Computed properties of NaLaZr2O6 (R3)

NaLaZr2O6 was built from NaLaTi2O6 (R3; itself a constructed crystal) by replacing Ti by Zr.

VASP relaxed the cell in PBEsol, with PBE PAW potentials (O, Na_pv, Zr_sv, La), a 520 eV cutoff, Gaussian smearing of 0.02 eV, at least 30 steps in each loop of a response to a field. That geometry also served for the hybrid HSE06 (VASP). A copy was also relaxed with the machine-learned potential SevenNet-0+D3(BJ) and r2SCAN (GPAW).

Computing times, on virtual CPUs of a shared Intel Xeon server
Method | k-points | One run
PBEsol (VASP) | 6×6×6 | not given
r2SCAN (GPAW) | 6×6×6 | 18 min on 8 CPUs
r2SCAN-L (VASP) | 6×6×6 | not given
DD-r2SCANH (VASP) | 3×3×3 | not given
HSE06 (VASP) | 3×3×3 | not given
HSE06+BSE (VASP) | 5×5×5 | not given
SevenNet-0+D3(BJ) | n/a | under 1 s on 1 CPU
One run is the wall time to compute the 10-atom cell from scratch, at fixed geometry with those k-points, plus any analysis of its bands, orbitals and charges, which differs between methods. One run of DD-r2SCANH (VASP) leaves out the run for its permittivity. Semilocal runs correct the energies, forces and stresses of HSE06 (VASP) for a coarse k-mesh, and a single run's time leaves them out. The time of a method with +BSE in its name includes its semilocal bands and screening, but not the run whose gap it borrows.

The HSE06 k-mesh is coarse, which can put its gap about 0.05 eV off.

The crystal is trigonal (R3). Its primitive cell in fractional coordinates:
a, b, c = 5.774, 5.774, 5.774 Å; α, β, γ = 59.47°, 59.47°, 59.47°
O 0.9218 0.5239 0.1047
O 0.5239 0.1047 0.9218
O 0.1047 0.9218 0.5239
O 0.0341 0.4363 0.5895
O 0.4363 0.5895 0.0341
O 0.5895 0.0341 0.4363
Na 0.9932 0.9932 0.9932
Zr 0.7578 0.7578 0.7578
Zr 0.259 0.259 0.259
La 0.493 0.493 0.493

Na has 6 O at 2.46 to 2.65 Å; La has 6 O at 2.36 to 2.58 Å; Zr has 6 O at 2.05 to 2.15 Å.

Property | PBEsol | HSE06 | SevenNet-0+D3(BJ) | r2SCAN
Band gap (eV) | 3.94 | 5.57 | n/a | 4.47
Formation energy (eV/atom) | −3.278 | n/a | −3.223 | −3.466
Volume per atom (Å³) | 13.45 | n/a | 13.76 | 13.54
Mean static permittivity | 32.9 | n/a | n/a | n/a
Bulk modulus (GPa) | 138 | n/a | 131 | n/a
Harmonic-mean electron mass (m_e) | 1.958 | 1.686 | n/a | 2.097

In PBEsol the gap is indirect; the valence edge is mainly O p; the conduction edge is mainly Zr d.

At 0 K, PBEsol finds no imaginary vibration at the zone centre.